Relaxed structures: Na2IrF6

One point defect at a time was put into Na2IrF6: F vacancy; Na vacancy; Ir interstitial. The perfect cell has 27 atoms. Its lattice was held, and the atoms relaxed.

Na2IrF6 (P-31m), spin-polarized, relaxed in r2SCAN+D3(BJ)-ATM:
{"group": "P-31m", "cell": {"a": 5.42, "c": 4.619}, "sites": [["F", "6k", 0, 0.2966, 0.2621], ["Ir", "1b", 0, 0, 0.5], ["Na", "2c", "1/3", "2/3", 0]]}

A neutral F vacancy in Na2IrF6 (P-31m), 27-atom cell, spin-polarized, relaxed in r2SCAN:
26
Lattice="5.4422 0 4.6312 -2.7211 4.7131 4.6312 -2.7211 -4.7131 4.6312" pbc="T T T"
Ir -0.041 0 2.344
F 0.989 -1.391 3.276
F 0.989 1.391 3.276
F -1.706 0 3.375
F 3.8 0 3.463
F -1.922 -3.382 3.58
F -1.922 3.382 3.58
Na 2.737 -1.59 4.694
Na 2.737 1.59 4.694
F -0.754 -1.392 5.754
F 1.623 0 5.823
F -0.754 1.392 5.754
Ir 0.008 0 6.904
F -1.638 0 7.967
F 0.774 -1.379 8.051
F 0.774 1.379 8.051
Na -2.609 -1.685 9.061
Na -2.609 1.685 9.061
Na 2.681 -1.577 9.309
Na 2.681 1.577 9.309
F -0.865 -1.352 10.499
F -0.865 1.352 10.499
F 1.814 -3.254 10.592
F 1.583 0 10.555
F 1.814 3.254 10.592
Ir -0.027 0 11.649

A neutral F vacancy in Na2IrF6 (P-31m), 27-atom cell, spin-polarized, relaxed in PBEsol:
26
Lattice="5.4941 0 4.6227 -2.747 4.758 4.6227 -2.747 -4.758 4.6227" pbc="T T T"
Ir -0.056 0 2.379
F 1.014 -1.378 3.246
F 1.014 1.378 3.246
F -1.756 0 3.279
F 3.85 0 3.477
F -1.947 -3.426 3.585
F -1.947 3.426 3.585
Na 2.775 -1.605 4.71
Na 2.775 1.605 4.71
F -0.759 -1.39 5.717
F -0.759 1.39 5.717
F 1.624 0 5.8
F 4.579 -1.462 6.007
F 4.579 1.462 6.007
Ir 0.003 0 6.876
F -1.645 0 7.936
F 0.768 -1.381 8.024
F 0.768 1.381 8.024
Na -2.622 -1.701 9.022
Na -2.622 1.701 9.022
Na 2.696 -1.599 9.298
Na 2.696 1.599 9.298
F -0.861 -1.351 10.491
F 1.59 0 10.547
F -0.861 1.351 10.491
Ir -0.026 0 11.64

A neutral F vacancy in Na2IrF6 (P-31m), 27-atom cell, spin-polarized, relaxed in r2SCAN+D3(BJ)-ATM:
26
Lattice="5.4195 0 4.6186 -2.7098 4.6935 4.6186 -2.7098 -4.6935 4.6186" pbc="T T T"
Ir -0.033 0 2.338
F 0.999 -1.393 3.265
F 0.999 1.393 3.265
F -1.704 0 3.361
F 3.777 0 3.457
F -1.915 -3.364 3.569
F -1.915 3.364 3.569
Na 2.728 -1.586 4.687
Na 2.728 1.586 4.687
F -0.753 -1.39 5.736
F -0.753 1.39 5.736
F 1.621 0 5.809
Ir 0.007 0 6.885
F -1.638 0 7.944
F 0.773 -1.378 8.031
F 0.773 1.378 8.031
Na -2.602 -1.679 9.037
Na -2.602 1.679 9.037
Na 2.671 -1.568 9.282
Na 2.671 1.568 9.282
F -0.872 -1.351 10.47
F 1.575 0 10.524
F -0.872 1.351 10.47
F 1.81 -3.23 10.564
F 1.81 3.23 10.564
Ir -0.032 0 11.617

A neutral Na vacancy in Na2IrF6 (P-31m), 27-atom cell, spin-polarized, relaxed in r2SCAN:
{"group": "R32", "cell": {"a": 9.426, "c": 13.894}, "sites": [["F", "18f", 0.0779, 0.8354, 0.4126], ["F", "18f", 0.0823, 0.5439, 0.4072], ["F", "18f", 0.0926, 0.8758, 0.0827], ["Ir", "9d", 0, 0.6869, 0], ["Na", "6c", 0, 0, 0.1901], ["Na", "9e", 0, 0.3048, 0.5]]}

A neutral Na vacancy in Na2IrF6 (P-31m), 27-atom cell, spin-polarized, relaxed in PBEsol:
{"group": "R32", "cell": {"a": 9.516, "c": 13.868}, "sites": [["F", "18f", 0.0779, 0.836, 0.4123], ["F", "18f", 0.0809, 0.547, 0.4074], ["F", "18f", 0.0927, 0.8745, 0.0824], ["Ir", "9d", 0, 0.6861, 0], ["Na", "6c", 0, 0, 0.1887], ["Na", "9e", 0, 0.3017, 0.5]]}

A neutral Na vacancy in Na2IrF6 (P-31m), 27-atom cell, spin-polarized, relaxed in r2SCAN+D3(BJ)-ATM:
{"group": "R32", "cell": {"a": 9.387, "c": 13.856}, "sites": [["F", "18f", 0.0774, 0.8359, 0.4126], ["F", "18f", 0.0821, 0.543, 0.4074], ["F", "18f", 0.0932, 0.8771, 0.0827], ["Ir", "9d", 0, 0.6874, 0], ["Na", "6c", 0, 0, 0.1905], ["Na", "9e", 0, 0.3041, 0.5]]}

A neutral Ir interstitial in Na2IrF6 (P-31m), 27-atom cell, spin-polarized, relaxed in r2SCAN:
{"group": "R32", "cell": {"a": 9.426, "c": 13.894}, "sites": [["F", "18f", 0.0942, 0.527, 0.4204], ["F", "18f", 0.102, 0.2156, 0.0714], ["F", "18f", 0.1021, 0.2237, 0.407], ["Ir", "3a", 0, 0, 0], ["Ir", "9d", 0, 0.3343, 0], ["Na", "3b", 0, 0, 0.5], ["Na", "6c", 0, 0, 0.3011], ["Na", "9e", 0, 0.662, 0.5]]}

A neutral Ir interstitial in Na2IrF6 (P-31m), 27-atom cell, spin-polarized, relaxed in PBEsol:
{"group": "R32", "cell": {"a": 9.516, "c": 13.868}, "sites": [["F", "18f", 0.092, 0.5263, 0.9191], ["F", "18f", 0.0992, 0.2251, 0.9061], ["F", "18f", 0.1003, 0.2142, 0.5704], ["Ir", "3b", 0, 0, 0.5], ["Ir", "9e", 0, 0.3319, 0.5], ["Na", "3a", 0, 0, 0], ["Na", "6c", 0, 0, 0.2023], ["Na", "9d", 0, 0.662, 0]]}

A neutral Ir interstitial in Na2IrF6 (P-31m), 27-atom cell, spin-polarized, relaxed in r2SCAN+D3(BJ)-ATM:
{"group": "R32", "cell": {"a": 9.387, "c": 13.856}, "sites": [["F", "18f", 0.0949, 0.5268, 0.4212], ["F", "18f", 0.1026, 0.2163, 0.0716], ["F", "18f", 0.1034, 0.2236, 0.4071], ["Ir", "3a", 0, 0, 0], ["Ir", "9d", 0, 0.3351, 0], ["Na", "3b", 0, 0, 0.5], ["Na", "6c", 0, 0, 0.3016], ["Na", "9e", 0, 0.6619, 0.5]]}
